Relaxed surfaces of Ca2PN4Li3 (P21/m)

Miller indices refer to the conventional cell with roughly a = 5.8 Å, b = 6.7 Å, c = 5.6 Å, beta = 91.0°. A slab's termination, or an adsorbate's site, needn't be the most stable one. Unless it was free, the lattice is the bulk crystal's, which may come from another functional.

A (101) slab (12 Ca, 18 Li, 24 N and 6 P atoms), relaxed in r2SCAN with the first 22 atoms held:
60
Lattice="6.6766 0 0 0 7.9851 0 0 0 27.3384" pbc="T T F"
Ca 0 5.659 11.616
Ca 3.338 5.659 11.616
Li 0.207 0.514 11.859
Li 3.131 0.514 11.859
N 5.007 7.704 12.171
N 1.669 7.086 12.429
N 3.629 1.829 13.334
N 6.386 1.829 13.334
P 5.007 0.839 13.424
Ca 1.669 3.325 13.435
Li 1.669 0.592 13.615
Li 5.007 6.513 13.724
Ca 5.007 3.78 13.903
P 1.669 6.266 13.914
N 0.291 5.277 14.005
N 3.047 5.277 14.005
N 5.007 0.02 14.909
N 1.669 7.386 15.167
Li 3.546 6.591 15.479
Li 6.469 6.591 15.479
Ca 0 1.446 15.722
Ca 3.338 1.446 15.722
Li 6.475 5.342 7.553
Ca 6.584 2.467 7.748
Li 3.205 4.741 7.764
N 5.068 4.13 7.988
N 1.861 3.271 8.341
Li 3.753 2.796 8.687
N 3.619 6.088 9.25
P 5.014 5.111 9.337
N 6.423 6.12 9.276
Ca 1.735 7.551 9.399
Li 1.493 4.77 9.457
Ca 5.01 0.092 9.818
N 0.347 1.474 9.779
P 1.731 2.445 9.825
N 3.058 1.451 9.964
N 5.003 4.273 10.762
N 1.65 3.583 11.048
Li 6.361 2.839 11.139
Li 3.666 2.811 11.309
Li 0.328 4.294 16.029
Li 3.022 4.266 16.2
N 4.988 3.522 16.291
N 1.665 2.832 16.576
N 6.396 5.654 17.374
P 5.069 4.66 17.513
Ca 1.672 7.013 17.521
N 3.686 5.632 17.559
Li 4.832 2.335 17.881
Ca 5.074 7.539 17.939
P 1.675 1.995 18.001
N 0.28 1.017 18.089
N 3.084 0.985 18.062
Li 0.414 4.31 18.652
N 5.2 3.835 18.997
N 1.729 2.976 19.351
Li 6.544 2.364 19.575
Ca 3.246 4.638 19.59
Li 3.136 1.764 19.786

A (101) slab (12 Ca, 18 Li, 24 N and 6 P atoms), relaxed in r2SCAN with the first 24 atoms held:
60
Lattice="6.6766 0 0 0 7.9851 0 0 0 27.0954" pbc="T T F"
Li 3.546 2.818 11.373
Li 6.469 2.818 11.373
Ca 0 5.659 11.616
Ca 3.338 5.659 11.616
Li 0.207 0.514 11.859
Li 3.131 0.514 11.859
N 5.007 7.704 12.171
N 1.669 7.086 12.429
N 3.629 1.829 13.334
N 6.386 1.829 13.334
P 5.007 0.839 13.424
Ca 1.669 3.325 13.435
Li 1.669 0.592 13.615
Li 5.007 6.513 13.724
Ca 5.007 3.78 13.903
P 1.669 6.266 13.914
N 0.291 5.277 14.005
N 3.047 5.277 14.005
N 5.007 0.02 14.909
N 1.669 7.386 15.167
Li 3.546 6.591 15.479
Li 6.469 6.591 15.479
Ca 0 1.446 15.722
Ca 3.338 1.446 15.722
Ca 3.388 2.285 7.416
Ca 6.627 2.285 7.416
Li 0.034 5.005 7.691
Li 3.304 5.005 7.691
N 5.007 3.958 8.054
N 1.669 3.426 8.231
Ca 1.669 7.569 9.247
N 3.619 6.033 9.283
N 6.396 6.033 9.283
P 5.007 5.055 9.363
Li 1.669 4.851 9.485
Li 5.007 2.714 9.618
N 0.286 1.553 9.69
N 3.052 1.553 9.69
P 1.669 2.54 9.713
Ca 5.007 7.953 9.728
N 5.007 4.196 10.795
N 1.669 3.581 10.993
Li 0.247 4.277 16.02
Li 3.091 4.277 16.02
N 5.007 3.491 16.259
N 1.669 2.864 16.56
N 3.658 5.643 17.357
N 6.357 5.643 17.357
P 5.007 4.671 17.501
Ca 1.669 7.029 17.602
Li 5.007 2.294 17.946
N 0.277 0.971 18.012
N 3.061 0.971 18.012
P 1.669 1.929 18.038
Li 1.669 4.335 17.971
Ca 5.007 7.47 18.229
N 5.007 3.947 18.952
N 1.669 2.957 19.27
Li 3.429 3.287 19.76
Li 6.586 3.287 19.76

A (201) slab (16 Ca, 24 Li, 32 N and 8 P atoms), relaxed in r2SCAN with the first 38 atoms held:
80
Lattice="6.6766 0 0 0 12.4541 0 0 0 24.7674" pbc="T T F"
Li 0.207 2.596 10.36
Li 3.131 2.596 10.36
P 1.669 8.704 10.404
N 0.291 7.8 10.816
N 3.047 7.8 10.816
N 5.007 10.673 10.77
N 5.007 1.949 10.917
Ca 1.669 5.769 10.921
Ca 0 12.289 11.067
Ca 3.338 12.289 11.067
Ca 5.007 6.354 11.213
N 1.669 10.175 11.218
N 3.629 4.323 11.319
N 6.386 4.323 11.319
N 1.669 1.45 11.365
P 5.007 3.419 11.731
Li 3.546 9.527 11.774
Li 6.469 9.527 11.774
Li 1.669 3.248 11.992
Li 5.007 1.336 12.775
P 1.669 1.166 13.037
Li 0.207 7.512 12.993
Li 3.131 7.512 12.993
N 0.291 0.261 13.448
N 3.047 0.261 13.448
N 5.007 3.135 13.403
N 5.007 6.864 13.55
Ca 1.669 10.685 13.554
Ca 0 4.75 13.7
Ca 3.338 4.75 13.7
Ca 5.007 11.269 13.846
N 1.669 2.636 13.85
N 1.669 6.365 13.997
N 3.629 9.239 13.952
N 6.386 9.239 13.952
Li 3.546 1.988 14.407
Li 6.469 1.988 14.407
P 5.007 8.334 14.363
Li 5.007 4.428 7.392
Li 0.131 10.082 7.877
Li 3.208 10.082 7.877
Ca 1.669 0.792 8.164
N 0.301 2.893 8.207
N 3.037 2.893 8.207
P 1.669 3.725 8.239
N 5.007 9.501 8.309
Ca 3.37 7.353 8.378
Ca 6.645 7.353 8.378
Ca 5.007 1.445 8.507
N 1.669 5.27 8.573
N 5.007 5.849 8.613
N 1.669 8.999 8.729
N 3.603 11.886 8.7
N 6.412 11.886 8.7
P 5.007 10.966 9.101
Li 3.682 4.651 9.287
Li 6.333 4.651 9.287
Li 1.669 10.791 9.391
Li 5.007 8.837 10.137
Li 1.669 8.202 14.63
Li 5.007 6.247 15.376
Li 0.343 12.388 15.48
Li 2.995 12.388 15.48
P 1.669 6.073 15.666
N 5.007 8.04 16.039
N 0.265 5.153 16.068
N 3.074 5.153 16.068
N 1.669 11.189 16.154
N 5.007 11.769 16.194
Ca 1.669 3.139 16.26
Ca 0.032 9.685 16.389
Ca 3.306 9.685 16.389
P 5.007 0.86 16.529
N 1.669 7.537 16.458
N 3.64 1.691 16.561
N 6.375 1.691 16.561
Ca 5.007 3.792 16.604
Li 3.469 6.957 16.89
Li 6.546 6.957 16.89
Li 1.669 0.157 17.375

A (100) slab (8 Ca, 12 Li, 16 N and 4 P atoms), relaxed in r2SCAN with the first 16 atoms held:
40
Lattice="5.5761 0 0 0 6.6766 0 0 0 26.7985" pbc="T T F"
Li 5.092 1.669 11.256
N 1.169 5.007 11.59
P 5.065 5.007 11.567
Li 0.861 0.207 12.387
Li 0.861 3.131 12.387
N 4.462 3.629 12.357
N 4.462 6.386 12.357
Ca 3.375 1.669 13.39
Ca 2.722 5.007 13.408
N 1.635 0.291 14.442
N 1.635 3.047 14.442
Li 5.236 3.546 14.412
Li 5.236 6.469 14.412
P 1.032 1.669 15.232
N 4.928 1.669 15.209
Li 1.005 5.007 15.543
Ca 2.856 1.669 7.609
N 1.409 0.304 8.628
N 1.409 3.034 8.628
Li 5.107 3.53 8.776
Li 5.107 6.484 8.776
N 4.668 1.669 9.291
P 0.816 1.669 9.384
Li 0.966 5.007 9.499
N 4.563 5.007 9.968
Ca 2.906 3.382 10.461
Ca 2.906 6.633 10.461
N 1.354 1.669 10.99
N 4.743 5.007 15.809
Ca 3.191 0.044 16.338
Ca 3.191 3.295 16.338
N 1.534 1.669 16.831
Li 5.131 1.669 17.3
P 5.281 5.007 17.415
N 1.429 5.007 17.508
Li 0.99 0.192 18.022
Li 0.99 3.146 18.022
N 4.688 3.643 18.17
N 4.688 6.372 18.17
Ca 3.24 5.007 19.19
